Relaxed structures from a DFT study of an O vacancy near the interface of monoclinic HfO2(001) on amorphous SiO2

They can include metastable forms and reference structures, such as a clean host or a free molecule. Learned potentials proposed many of the starting structures, and made any amorphous part.

A reaction's end (HHf50O177Si39, charge +1), relaxed in r2SCAN:
267
Lattice="11.4649 0 0 0.1224 11.5557 0 0 0 26.6217" pbc="T T T"
O 10.499 1.844 0.106
O 0.524 4.087 0.058
O 2.901 8.648 0.102
O 7.953 8.841 0.097
O 3.455 11.332 0.081
O 1.187 6.739 0.23
O 6.18 4.165 0.288
O 2.798 2.308 0.508
O 9.658 5.328 0.514
O 0.61 9.324 0.521
O 7.473 0.273 0.608
Hf 5.704 11.417 0.646
O 5.476 7.02 0.765
Hf 3.564 6.792 0.969
Hf 10.013 9.034 0.969
Hf 0.795 2.252 1.212
Hf 7.782 4.516 1.226
Hf 9.142 0.802 1.392
Hf 4.746 3.204 1.357
Hf 2.428 10.119 1.542
Hf 0.143 5.596 1.577
Hf 6.843 8.014 1.662
O 1.206 0.331 1.77
O 8.336 2.714 1.81
O 3.635 4.907 1.756
O 5.872 9.756 1.881
O 10.654 7.376 2.007
O 5.498 1.475 2.352
O 10.154 10.715 2.407
O 0.936 3.795 2.542
O 7.771 6.195 2.451
O 3.314 8.384 2.576
O 10.839 1.772 2.744
O 8.635 8.699 2.723
O 6.322 4.054 2.811
O 1.703 6.297 2.818
O 3.874 10.995 2.777
O 3.573 2.879 3.228
O 10.337 5.135 3.228
O 8.156 0.583 3.273
O 1.27 9.764 3.277
O 5.918 7.619 3.494
Hf 0.244 0.03 3.647
Hf 7.172 2.326 3.664
Hf 2.653 4.644 3.682
Hf 9.522 7.001 3.702
Hf 4.866 9.385 3.734
Hf 4.004 1.083 4.01
Hf 10.892 3.381 4.143
Hf 6.347 5.724 4.147
Hf 1.798 7.959 4.117
Hf 8.704 10.337 4.086
O 1.964 0.832 4.4
O 8.887 3.046 4.522
O 4.347 5.441 4.461
O 6.69 10.065 4.459
O 11.252 7.585 4.575
O 5.895 1.355 5.029
O 1.337 3.669 5.097
O 8.244 5.967 5.101
O 10.581 10.582 5.054
O 3.674 8.286 5.155
O 4.404 10.76 5.345
O 11.181 1.505 5.353
O 6.632 3.826 5.368
O 2.088 6.115 5.41
O 8.982 8.432 5.384
O 3.629 2.074 5.909
O 10.53 4.447 5.942
O 1.397 9 5.926
O 8.319 11.372 5.918
O 5.986 6.646 6.04
Hf 1.629 1.775 6.271
Hf 8.517 4.104 6.321
Hf 3.957 6.417 6.349
Hf 10.887 8.671 6.337
Hf 6.321 11.011 6.273
Hf 9.941 0.456 6.711
Hf 5.355 2.799 6.686
Hf 3.136 9.699 6.726
Hf 0.803 5.105 6.763
Hf 7.721 7.402 6.765
O 2.136 11.472 7.017
O 4.391 4.581 7.103
O 6.771 9.196 7.115
O 9.074 2.315 7.193
O 11.37 6.914 7.26
O 10.921 10.325 7.65
O 6.275 1.107 7.654
O 1.677 3.403 7.7
O 8.602 5.719 7.734
O 4.032 8.011 7.761
O 4.826 10.581 7.924
O 0.135 1.328 7.986
O 7.06 3.678 7.956
O 2.472 5.976 8.027
O 9.388 8.243 8.072
O 8.841 0.118 8.527
O 4.349 2.503 8.537
O 2.043 9.355 8.525
O 11.157 4.744 8.618
O 6.685 7.109 8.657
Hf 7.963 1.935 8.904
Hf 3.375 4.28 8.933
Hf 5.692 8.874 8.937
Hf 1.131 11.155 8.875
Hf 10.296 6.59 9.061
Hf 4.811 0.662 9.242
Hf 7.139 5.275 9.349
Hf 0.205 2.938 9.352
Hf 2.539 7.593 9.441
Hf 9.385 9.883 9.373
O 2.777 0.374 9.572
O 5.143 5.003 9.798
O 7.402 9.562 9.789
O 9.686 2.341 10.04
O 0.559 7.149 9.996
O 11.241 10.273 10.213
O 6.684 0.9 10.257
O 2.063 3.252 10.259
O 8.996 5.48 10.315
O 4.451 7.816 10.379
O 7.367 3.417 10.486
O 5.122 10.305 10.537
O 0.547 1.11 10.62
O 2.884 5.658 10.601
O 9.769 8.007 10.851
O 4.448 1.658 11.042
O 2.111 8.861 11.108
O 11.288 3.933 11.229
O 8.974 10.973 11.181
Hf 2.496 1.321 11.394
Hf 9.247 3.84 11.487
O 6.798 6.236 11.512
Hf 4.802 5.999 11.572
Hf 10.57 0.18 11.737
Hf 7.023 10.506 11.652
Hf 6.28 2.243 11.83
Hf 0.207 8.276 11.786
Hf 3.814 9.553 11.927
Hf 1.599 4.644 11.981
O 2.788 11.19 12.282
O 5.179 3.96 12.438
Hf 8.427 7.143 12.477
O 7.529 8.869 12.519
O 1.54 6.827 12.56
O 11.329 10.134 12.699
O 2.631 2.954 12.78
O 7.176 0.635 12.894
O 8.023 2.885 12.883
O 9.425 5.102 13.034
O 4.035 7.728 12.962
O 5.288 10.617 13.112
O 3.398 5.346 13.203
O 10.587 7.209 13.32
O 0.377 0.702 13.453
O 4.925 1.799 13.542
Si 4.078 3.309 13.495
Si 8.505 1.443 13.629
O 0.507 4.785 13.621
Si 2.811 6.827 13.575
Si 10.664 5.65 13.967
H 0.373 1.43 14.086
O 1.567 9.358 14.113
Si 4.945 0.25 14.209
Si 0.501 10.69 14.253
O 8.028 6.875 14.404
O 3.504 0.119 14.879
O 3.916 3.608 15.031
O 10.546 10.334 14.99
O 2.46 7.153 15.112
O 8.104 1.654 15.235
O 5.992 0.229 15.417
O 10.496 5.384 15.554
Si 1.856 8.598 15.552
O 1.237 11.382 15.621
Si 8.129 7.264 15.959
Si 2.751 11.13 16.114
Si 6.825 1.365 16.221
O 9.221 8.439 16.161
O 0.444 8.521 16.305
Si 10.503 9.372 16.288
O 2.934 9.52 16.318
O 5.918 2.708 16.477
Si 4.529 3.559 16.52
O 6.682 7.725 16.462
O 4.683 5.114 16.911
O 8.593 6.101 17.018
Si 10.098 5.524 17.131
O 3.374 2.903 17.433
O 3.067 0.286 17.474
O 4.436 7.688 17.641
O 10.409 10.26 17.61
O 7.172 0.726 17.665
O 11.207 6.514 17.786
Si 5.952 8.277 17.78
O 6.244 9.859 17.805
O 2.394 6.034 17.99
Si 4.004 6.152 17.962
O 10.107 4.252 18.17
Si 2.909 1.648 18.329
Si 6.993 11.018 18.661
O 1.364 1.756 18.766
Si 1.008 6.318 18.784
Si 10.044 10.531 19.149
O 6.494 7.691 19.202
O 8.428 10.593 19.299
O 4.684 5.752 19.376
O 10.663 0.341 19.569
O 3.904 1.605 19.581
O 1.213 7.651 19.649
Si 10.69 4.23 19.721
O 0.623 5.059 19.725
O 5.938 11.333 19.841
Si 0.328 1.413 19.973
Si 5.97 6.441 20.079
O 10.672 9.346 20.062
O 10.974 2.757 20.28
O 7.201 5.422 20.271
O 1.787 10.044 20.475
Si 4.78 0.736 20.616
Si 0.672 8.854 20.553
O 9.67 4.895 20.787
O 1.197 0.917 21.261
O 5.746 1.74 21.418
Si 8.22 5.007 21.459
O 3.809 11.476 21.524
O 5.425 6.855 21.554
Si 2.213 11.15 21.599
O 5.164 4.208 22.006
O 7.691 3.574 22.065
O 0.553 8.398 22.105
Si 6.19 2.99 22.312
Si 5.004 5.707 22.612
O 8.228 6.17 22.618
O 1.767 10.528 23.049
O 3.516 5.844 23.158
Si 0.771 9.279 23.438
O 6.041 2.433 23.839
O 5.989 5.816 23.893
Si 7.388 6.591 23.956
O 10.813 9.796 23.985
O 7.122 8.158 24.234
O 10.14 0.691 24.324
O 11.192 2.999 24.42
O 1.732 4.603 24.388
O 8.303 10.399 24.489
O 3.528 1.43 24.575
Si 3.221 5.151 24.595
O 1.356 8.35 24.618
O 10.758 5.538 24.751
Si 9.828 10.757 24.802
Si 4.819 2.415 24.872
O 4.175 3.883 24.957
Si 0.33 4.354 25.064
Si 11.086 1.617 25.2
O 8.182 6.028 25.261
Si 7.288 9.401 25.271
O 1.129 1.095 25.67
O 5.961 10.196 25.702
O 3.442 6.193 25.752
Si 9.709 6.237 25.755
Si 2.764 1.103 25.967
O 10.16 7.746 26.006
Si 1.399 8.216 26.213
O 5.239 1.823 26.346
O 9.985 10.776 26.427

A reaction's end (HHf50O177Si39, charge +1), relaxed in r2SCAN:
267
Lattice="11.4649 0 0 0.1224 11.5557 0 0 0 26.6217" pbc="T T T"
O 0.532 4.077 0.039
O 10.491 1.831 0.088
O 2.884 8.644 0.082
O 7.94 8.844 0.1
O 3.45 11.32 0.083
O 1.182 6.729 0.205
O 6.142 4.163 0.288
O 2.781 2.296 0.505
O 9.65 5.293 0.526
O 0.591 9.309 0.509
O 7.453 0.254 0.613
O 5.468 7.013 0.737
Hf 5.679 11.404 0.671
Hf 3.558 6.783 0.93
Hf 9.997 9.019 0.963
Hf 0.78 2.235 1.205
Hf 7.755 4.497 1.219
Hf 9.124 0.79 1.387
Hf 4.722 3.194 1.375
Hf 2.41 10.1 1.538
Hf 0.136 5.582 1.571
O 3.61 4.905 1.745
Hf 6.828 7.994 1.661
O 1.192 0.315 1.768
O 8.307 2.693 1.795
O 5.855 9.732 1.88
O 10.636 7.356 1.993
O 5.476 1.453 2.361
O 7.752 6.17 2.445
O 10.135 10.696 2.394
O 0.918 3.774 2.533
O 3.293 8.357 2.559
O 10.817 1.752 2.731
O 8.618 8.677 2.712
O 6.298 4.029 2.809
O 1.672 6.276 2.823
O 3.86 10.973 2.77
O 3.547 2.858 3.226
O 10.333 5.12 3.227
O 8.145 0.565 3.276
O 1.254 9.742 3.27
O 5.893 7.586 3.484
Hf 0.218 0.007 3.64
Hf 7.147 2.3 3.668
Hf 2.624 4.625 3.684
Hf 9.502 6.976 3.692
Hf 4.841 9.355 3.734
Hf 3.981 1.059 4.015
Hf 10.866 3.358 4.138
Hf 6.322 5.695 4.149
Hf 1.779 7.937 4.116
Hf 8.675 10.309 4.082
O 1.943 0.794 4.403
O 6.661 10.042 4.447
O 8.861 3.042 4.497
O 4.325 5.397 4.468
O 11.232 7.571 4.556
O 5.873 1.321 5.033
O 10.557 10.552 5.046
O 1.316 3.639 5.097
O 8.223 5.935 5.096
O 3.654 8.253 5.152
O 11.155 1.473 5.335
O 4.377 10.731 5.341
O 6.604 3.788 5.375
O 2.067 6.082 5.414
O 8.953 8.397 5.36
O 3.603 2.05 5.905
O 10.505 4.396 5.947
O 1.373 8.978 5.923
O 8.291 11.313 5.922
O 5.962 6.601 6.037
Hf 1.602 1.74 6.27
Hf 8.489 4.068 6.322
Hf 10.858 8.639 6.321
Hf 6.288 10.977 6.278
Hf 3.935 6.365 6.36
Hf 9.915 0.424 6.701
Hf 5.326 2.759 6.701
Hf 3.116 9.663 6.73
Hf 0.781 5.062 6.769
Hf 7.703 7.359 6.755
O 2.139 11.45 7.039
O 8.993 2.253 7.136
O 4.378 4.543 7.137
O 6.719 9.138 7.086
O 11.33 6.865 7.218
O 6.234 1.065 7.662
O 1.663 3.359 7.712
O 8.576 5.674 7.738
O 10.898 10.29 7.653
O 4.012 7.966 7.76
O 4.795 10.544 7.926
O 0.113 1.298 7.955
O 7.026 3.64 7.978
O 2.454 5.925 8.041
O 9.362 8.213 8.017
O 8.836 0.093 8.522
O 4.302 2.447 8.549
O 2.034 9.314 8.525
O 11.142 4.699 8.613
O 6.653 7.05 8.655
Hf 7.926 1.889 8.889
Hf 5.669 8.824 8.915
Hf 1.108 11.122 8.876
Hf 3.331 4.219 8.966
Hf 10.252 6.542 9.018
Hf 4.746 0.618 9.279
Hf 9.396 9.842 9.343
Hf 0.192 2.887 9.354
Hf 7.07 5.226 9.38
Hf 2.512 7.554 9.44
O 2.742 0.289 9.65
O 7.408 9.525 9.713
O 9.652 2.429 9.894
O 5.09 4.92 9.857
O 0.546 7.086 9.906
O 11.283 10.101 10.213
O 6.649 0.847 10.264
O 2.039 3.174 10.304
O 8.939 5.459 10.339
O 4.443 7.74 10.391
O 7.308 3.354 10.529
O 5.14 10.237 10.505
O 0.482 0.974 10.567
O 2.84 5.599 10.649
O 9.71 7.914 10.731
O 4.399 1.612 11.096
O 2.11 8.806 11.126
O 8.986 10.946 11.145
O 11.277 3.894 11.241
Hf 9.252 3.792 11.433
Hf 2.359 1.224 11.495
O 6.73 6.131 11.523
Hf 4.733 5.948 11.626
Hf 7.05 10.421 11.58
Hf 0.138 8.18 11.706
Hf 6.231 2.163 11.827
Hf 3.848 9.472 11.895
Hf 10.805 11.403 11.854
Hf 1.594 4.585 12.053
O 2.978 11.144 12.347
Hf 8.421 7.042 12.382
O 7.533 8.761 12.399
O 5.153 3.826 12.577
O 1.484 6.824 12.597
O 8.154 2.686 12.829
O 2.619 2.886 12.822
O 11.044 9.748 12.753
O 7.167 0.536 12.916
O 4.023 7.714 12.992
O 9.314 4.956 13.065
O 5.429 10.453 13.087
O 0.603 0.693 13.2
O 10.503 7.045 13.188
O 3.339 5.383 13.285
Si 8.595 1.22 13.439
O 4.852 1.568 13.63
Si 4.065 3.069 13.556
O 0.45 4.728 13.65
Si 2.752 6.876 13.604
Si 10.569 5.55 13.935
Si 5.087 0.012 14.241
O 1.62 9.869 14.301
O 8.075 6.916 14.359
Si 0.845 11.328 14.522
O 3.847 3.451 15.069
O 2.337 7.43 15.07
O 3.99 11.043 15.118
O 10.834 11.035 15.169
O 6.233 0.208 15.375
O 8.19 1.697 15.383
O 10.354 5.303 15.532
O 8.992 9.107 15.507
Si 1.637 8.819 15.553
O 1.588 0.47 15.723
H 8.831 2.344 15.711
Si 8.24 7.672 15.756
O 0.093 8.629 15.975
Si 10.367 9.743 16.044
Si 6.792 1.351 16.333
Si 2.944 11.146 16.328
O 6.786 7.878 16.407
O 5.934 2.714 16.461
Si 4.538 3.582 16.507
O 4.745 5.16 16.741
O 2.461 9.629 16.707
O 9.057 6.908 16.963
Si 10.253 5.83 17.064
O 0.177 6.514 17.523
O 3.471 0.35 17.585
O 3.482 3 17.564
O 4.582 7.708 17.64
O 10.164 10.238 17.55
O 7.131 0.785 17.791
Si 6.091 8.314 17.782
Si 4.208 6.15 17.919
O 6.304 9.905 17.882
O 2.634 5.996 18.13
O 9.995 4.672 18.215
Si 3.071 1.694 18.413
O 1.493 1.656 18.71
Si 1.202 6.359 18.758
Si 6.988 11.053 18.791
Si 10.028 10.555 19.115
O 5.012 5.644 19.224
O 6.671 7.689 19.174
O 10.71 0.359 19.43
O 8.433 10.682 19.43
O 1.3 7.724 19.596
O 3.973 1.741 19.733
Si 10.706 4.373 19.685
O 0.653 5.169 19.704
Si 0.358 1.445 19.856
O 5.888 11.331 19.93
O 11 2.82 19.963
Si 6.161 6.423 20.046
O 10.72 9.374 19.978
O 7.404 5.449 20.32
Si 0.719 8.905 20.508
O 1.8 10.125 20.466
Si 4.793 0.781 20.736
O 9.809 4.861 20.94
O 1.136 0.993 21.222
O 5.845 1.698 21.534
O 5.469 6.814 21.466
O 3.639 0.008 21.6
Si 8.339 5.008 21.565
Si 2.161 11.236 21.61
O 5.234 4.187 21.972
O 7.761 3.584 22.146
O 0.569 8.44 22.055
Si 6.258 2.998 22.379
Si 5.035 5.692 22.553
O 8.3 6.181 22.705
O 1.679 10.599 23.041
O 3.54 5.819 23.087
Si 0.73 9.304 23.413
O 6.072 2.488 23.913
O 5.996 5.822 23.85
O 10.749 9.768 23.944
Si 7.387 6.595 24
O 10.143 0.677 24.309
O 1.699 4.682 24.347
O 7.111 8.16 24.253
O 11.235 2.974 24.4
Si 3.212 5.173 24.546
O 8.267 10.417 24.49
O 3.538 1.426 24.579
O 1.33 8.382 24.595
O 10.696 5.49 24.747
Si 9.802 10.75 24.789
Si 4.81 2.432 24.899
O 4.13 3.886 24.929
Si 0.325 4.35 25.05
Si 11.093 1.599 25.189
O 8.132 6.017 25.328
Si 7.267 9.412 25.286
O 1.129 1.064 25.662
O 3.451 6.225 25.692
O 5.933 10.194 25.711
Si 9.683 6.207 25.775
Si 2.763 1.09 25.967
O 10.14 7.716 26.001
Si 1.383 8.211 26.192
O 5.216 1.827 26.369
O 9.974 10.76 26.409

A reaction's end (HHf50O177Si39, charge +1), relaxed in r2SCAN:
267
Lattice="11.4649 0 0 0.1224 11.5557 0 0 0 26.6217" pbc="T T T"
O 0.532 4.078 0.04
O 10.492 1.834 0.088
O 2.892 8.644 0.088
O 7.946 8.845 0.101
O 3.452 11.32 0.083
O 1.188 6.73 0.211
O 6.149 4.161 0.289
O 2.786 2.295 0.508
O 9.656 5.295 0.528
O 0.598 9.311 0.513
O 7.457 0.259 0.611
O 5.475 7.013 0.74
Hf 5.685 11.405 0.666
Hf 3.564 6.783 0.934
Hf 10.004 9.02 0.962
Hf 0.783 2.237 1.202
Hf 7.762 4.499 1.218
Hf 9.13 0.791 1.384
Hf 4.728 3.193 1.371
Hf 2.417 10.103 1.539
Hf 0.142 5.583 1.569
O 3.619 4.905 1.747
Hf 6.836 7.996 1.659
O 1.196 0.316 1.766
O 8.314 2.696 1.797
O 5.865 9.735 1.882
O 10.644 7.358 1.994
O 5.485 1.456 2.362
O 7.76 6.173 2.445
O 10.143 10.699 2.397
O 0.926 3.776 2.533
O 3.303 8.361 2.563
O 10.823 1.756 2.729
O 8.626 8.679 2.712
O 6.308 4.033 2.811
O 1.682 6.279 2.822
O 3.869 10.976 2.771
O 3.558 2.862 3.228
O 10.34 5.123 3.227
O 8.15 0.566 3.274
O 1.264 9.746 3.273
O 5.902 7.589 3.485
Hf 0.228 0.012 3.637
Hf 7.157 2.304 3.667
Hf 2.636 4.628 3.681
Hf 9.511 6.979 3.691
Hf 4.853 9.359 3.731
Hf 3.994 1.063 4.013
Hf 10.875 3.361 4.134
Hf 6.333 5.698 4.148
Hf 1.79 7.94 4.114
Hf 8.687 10.312 4.079
O 1.954 0.805 4.396
O 8.871 3.042 4.5
O 4.336 5.402 4.47
O 6.674 10.04 4.452
O 11.242 7.577 4.554
O 5.886 1.325 5.035
O 10.568 10.556 5.044
O 1.325 3.643 5.095
O 8.233 5.939 5.096
O 3.668 8.255 5.154
O 11.165 1.476 5.329
O 4.391 10.734 5.341
O 6.617 3.794 5.379
O 2.078 6.087 5.413
O 8.963 8.401 5.359
O 3.618 2.055 5.907
O 10.516 4.4 5.944
O 1.388 8.977 5.925
O 8.304 11.321 5.921
O 5.973 6.611 6.039
Hf 1.614 1.751 6.26
Hf 8.502 4.072 6.323
Hf 10.871 8.646 6.316
Hf 6.303 10.981 6.276
Hf 3.947 6.371 6.359
Hf 9.927 0.429 6.697
Hf 5.34 2.765 6.703
Hf 3.134 9.662 6.726
Hf 0.792 5.069 6.764
Hf 7.712 7.367 6.753
O 2.151 11.451 7.02
O 9.009 2.258 7.144
O 4.395 4.55 7.136
O 6.744 9.151 7.101
O 11.336 6.871 7.214
O 10.912 10.298 7.646
O 6.253 1.068 7.667
O 1.678 3.368 7.707
O 8.586 5.685 7.734
O 4.033 7.971 7.763
O 0.128 1.308 7.94
O 4.812 10.547 7.925
O 7.045 3.645 7.985
O 2.467 5.932 8.036
O 9.372 8.227 8.016
O 8.847 0.093 8.526
O 2.054 9.322 8.523
O 4.326 2.458 8.552
O 11.149 4.703 8.605
O 6.673 7.064 8.663
Hf 1.135 11.135 8.847
Hf 7.946 1.894 8.897
Hf 5.686 8.834 8.925
Hf 3.347 4.229 8.963
Hf 10.259 6.547 9.014
Hf 4.774 0.62 9.27
Hf 0.203 2.897 9.345
Hf 9.394 9.84 9.341
Hf 7.084 5.235 9.382
Hf 2.527 7.558 9.439
O 2.769 0.311 9.616
O 7.422 9.548 9.746
O 9.668 2.425 9.904
O 5.106 4.929 9.86
O 0.557 7.077 9.899
O 11.301 10.105 10.186
O 6.67 0.852 10.283
O 2.05 3.186 10.292
O 8.954 5.455 10.329
O 4.456 7.755 10.394
O 0.515 0.977 10.538
O 7.32 3.362 10.541
O 5.153 10.251 10.514
O 2.858 5.607 10.647
O 9.719 7.919 10.719
O 4.416 1.617 11.086
O 2.114 8.79 11.126
O 11.287 3.895 11.233
O 9.003 11.008 11.183
Hf 9.263 3.802 11.439
Hf 2.389 1.244 11.462
O 6.743 6.149 11.527
Hf 4.744 5.953 11.631
Hf 7.061 10.452 11.616
Hf 0.149 8.145 11.707
Hf 6.234 2.176 11.828
Hf 10.854 11.353 11.779
Hf 3.849 9.479 11.894
Hf 1.601 4.588 12.053
O 2.926 11.139 12.303
Hf 8.425 7.055 12.408
O 7.565 8.796 12.419
O 5.158 3.832 12.577
O 1.494 6.804 12.596
O 11.039 9.719 12.72
O 8.18 2.694 12.838
O 2.624 2.89 12.81
O 7.147 0.559 12.993
O 4.024 7.718 12.989
O 9.32 4.968 13.063
O 5.404 10.474 13.087
O 0.517 0.679 13.207
O 10.51 7.043 13.189
O 3.354 5.383 13.286
H 9.617 0.779 13.597
O 4.842 1.58 13.626
Si 4.062 3.082 13.566
O 0.451 4.718 13.641
Si 2.76 6.873 13.609
Si 8.303 1.402 13.807
Si 10.578 5.547 13.946
Si 5.033 0.019 14.261
O 1.568 9.858 14.294
O 8.056 6.913 14.364
Si 0.776 11.308 14.527
O 3.865 11.065 15.038
O 3.825 3.459 15.074
O 2.328 7.43 15.064
O 10.769 10.98 15.155
O 8.052 1.718 15.368
O 6.091 0.173 15.465
O 10.383 5.339 15.538
Si 1.608 8.81 15.547
O 8.955 9.072 15.565
O 1.495 0.455 15.737
Si 8.2 7.636 15.785
O 11.533 8.596 15.971
Si 10.341 9.707 16.071
Si 6.766 1.35 16.338
Si 2.884 11.153 16.306
O 6.736 7.844 16.408
O 5.857 2.684 16.523
Si 4.491 3.57 16.532
O 2.433 9.627 16.693
O 4.706 5.149 16.763
O 8.998 6.849 16.983
Si 10.229 5.81 17.084
O 3.441 0.358 17.541
O 3.392 3.009 17.562
O 0.126 6.533 17.569
O 10.195 10.218 17.576
O 4.543 7.701 17.657
O 7.128 0.764 17.791
Si 6.055 8.3 17.787
Si 4.171 6.142 17.936
O 6.278 9.887 17.881
O 2.594 5.99 18.131
O 9.992 4.646 18.225
Si 3.031 1.682 18.4
O 1.461 1.601 18.724
Si 1.173 6.354 18.78
Si 6.972 11.039 18.779
Si 10.009 10.534 19.137
O 4.97 5.643 19.248
O 6.647 7.673 19.172
O 8.41 10.64 19.423
O 10.672 0.34 19.484
O 1.297 7.716 19.621
O 3.958 1.722 19.704
Si 10.696 4.356 19.694
O 0.639 5.158 19.725
Si 0.332 1.423 19.878
O 5.877 11.317 19.928
O 10.995 2.807 19.988
Si 6.139 6.414 20.05
O 10.7 9.352 20.004
O 7.381 5.438 20.322
Si 0.705 8.897 20.524
O 1.781 10.123 20.477
Si 4.779 0.773 20.717
O 9.794 4.852 20.943
O 1.12 0.987 21.246
O 5.821 1.701 21.518
O 5.467 6.816 21.479
O 3.628 0.008 21.594
Si 8.323 4.998 21.56
Si 2.152 11.233 21.617
O 5.223 4.188 21.983
O 7.748 3.574 22.144
O 0.566 8.432 22.073
Si 6.245 2.99 22.369
Si 5.032 5.693 22.562
O 8.289 6.169 22.706
O 3.537 5.823 23.097
O 1.685 10.594 23.054
Si 0.736 9.3 23.423
O 6.066 2.473 23.904
O 5.99 5.822 23.863
Si 7.385 6.589 24.001
O 10.757 9.765 23.962
O 10.145 0.677 24.31
O 7.117 8.157 24.255
O 11.232 2.976 24.401
O 1.704 4.676 24.354
O 8.271 10.417 24.493
O 3.534 1.424 24.579
Si 3.215 5.17 24.551
O 1.338 8.377 24.602
O 10.701 5.494 24.748
Si 9.805 10.751 24.793
Si 4.81 2.427 24.894
O 4.134 3.883 24.936
Si 0.326 4.351 25.049
Si 11.094 1.601 25.188
O 8.134 6.016 25.331
Si 7.272 9.409 25.284
O 1.129 1.07 25.668
O 3.453 6.219 25.701
O 5.937 10.19 25.713
Si 9.686 6.208 25.775
Si 2.764 1.091 25.968
O 10.144 7.717 26.005
Si 1.39 8.211 26.197
O 5.218 1.824 26.367
O 9.975 10.765 26.415
